Relaxed structures: Fm-3m K2S(110) on Immm CsS(101)

2 cells of K2S(110) on 2 of CsS(101), with [001] along [010]; the film is strained by −0.5% and −1.5% in the plane and +1.0% along its normal. The learned potential PET-MAD placed the film on the substrate, for up to three pairs of terminations. DFT then relaxed up to 6 Å on each side of the interface, with the rest of the substrate held and the rest of the film rigid, and the same atoms of each slab alone.

The interface (20 Cs, 28 K and 34 S atoms), relaxed in r2SCAN+rVV10:
82
Lattice="4.2618 5.9651 0 -8.349 5.9651 0 0 0 51.2" pbc="T T F"
Cs -6.675 4.771 6.728
Cs -0.369 4.771 6.728
S 1.467 2.15 7.846
S -3.601 3.867 7.832
S 2.705 3.867 7.832
S -0.577 8.115 7.846
Cs -1.696 1.216 8.999
Cs -3.74 7.181 8.999
Cs -4.605 3.295 11.094
Cs 1.7 3.295 11.094
S -1.478 2.35 12.277
S -4.746 6.602 12.277
S 1.559 6.602 12.277
S -3.522 8.315 12.277
Cs -7.921 5.659 13.453
Cs -1.615 5.659 13.453
Cs -2.521 1.801 15.546
Cs -4.564 7.766 15.546
S 0.61 0.858 16.721
S -2.658 5.11 16.721
S 3.648 5.11 16.721
S -1.434 6.823 16.721
Cs -5.832 4.167 17.897
Cs 0.473 4.167 17.897
Cs -0.432 0.309 19.99
Cs -2.476 6.274 19.99
S -0.569 3.618 21.165
S -5.651 5.331 21.165
S 0.655 5.331 21.165
S -2.613 9.583 21.165
Cs -5.773 8.66 22.182
Cs 0.529 8.59 22.256
Cs -6.519 4.8 24.451
Cs -0.22 4.811 24.57
S -3.343 3.787 25.375
S -6.623 8.145 25.431
S -5.423 9.879 25.394
Cs -3.526 7.103 25.789
S -0.379 8.165 25.825
Cs -1.411 1.358 26.476
K -3.45 3.781 28.606
K -5.507 9.582 28.558
S -0.278 3.645 28.811
K -1.136 6.62 28.799
K -7.238 6.773 28.874
S -4.237 6.726 28.962
S -4.298 11.184 31.245
S -0.11 8.167 31.333
K -1.267 2.234 31.386
K -5.347 5.181 31.434
K 0.896 5.151 31.362
K -3.254 8.236 31.416
K -3.317 3.7 33.986
S -0.154 3.714 33.987
K -7.492 6.683 33.986
S -4.328 6.697 33.987
K -1.167 6.707 33.986
K -5.341 9.689 33.986
K -1.211 2.233 36.615
K -5.385 5.215 36.615
K 0.901 5.191 36.615
K -3.274 8.174 36.615
S -0.11 8.188 36.617
S -4.285 11.171 36.617
K -3.317 3.7 39.245
S -0.154 3.714 39.246
K -7.492 6.683 39.245
S -4.328 6.697 39.246
K -1.167 6.707 39.245
K -5.341 9.689 39.245
K -1.218 2.223 41.818
K -5.393 5.205 41.818
K 0.91 5.205 41.822
K -3.264 8.188 41.822
S -0.113 8.189 41.935
S -4.287 11.172 41.935
S -0.153 3.709 44.31
S -4.327 6.692 44.31
K -3.243 3.802 44.483
K -1.237 6.601 44.48
K -7.418 6.785 44.483
K -5.412 9.583 44.48

The strained slab of Fm-3m K2S(110) alone (28 K and 14 S atoms), relaxed in r2SCAN+rVV10:
42
Lattice="4.2618 5.9651 0 -8.349 5.9651 0 0 0 28.8" pbc="T T F"
K -3.249 3.801 6.54
K -1.239 6.603 6.548
K -7.427 6.781 6.535
K -5.42 9.586 6.538
S -0.159 3.707 6.706
S -4.332 6.694 6.714
S -0.113 8.189 9.087
S -4.291 11.176 9.085
K -1.224 2.222 9.197
K -5.4 5.202 9.196
K 0.911 5.206 9.196
K -3.263 8.197 9.194
K -3.317 3.702 11.768
S -0.153 3.716 11.77
K -7.491 6.684 11.768
S -4.328 6.699 11.77
K -1.167 6.708 11.768
K -5.341 9.691 11.768
K -1.21 2.235 14.398
K -5.385 5.217 14.398
K 0.901 5.193 14.398
K -3.273 8.176 14.398
S -0.11 8.19 14.399
S -4.284 11.172 14.399
K -3.317 3.702 17.027
S -0.153 3.716 17.029
K -7.491 6.684 17.027
S -4.328 6.699 17.029
K -1.167 6.708 17.027
K -5.341 9.691 17.027
K -1.218 2.224 19.6
K -5.392 5.207 19.6
K 0.911 5.207 19.604
K -3.264 8.19 19.604
S -0.112 8.191 19.718
S -4.287 11.173 19.718
S -0.152 3.711 22.092
S -4.327 6.694 22.092
K -3.243 3.804 22.265
K -1.237 6.602 22.262
K -7.417 6.787 22.265
K -5.412 9.585 22.262
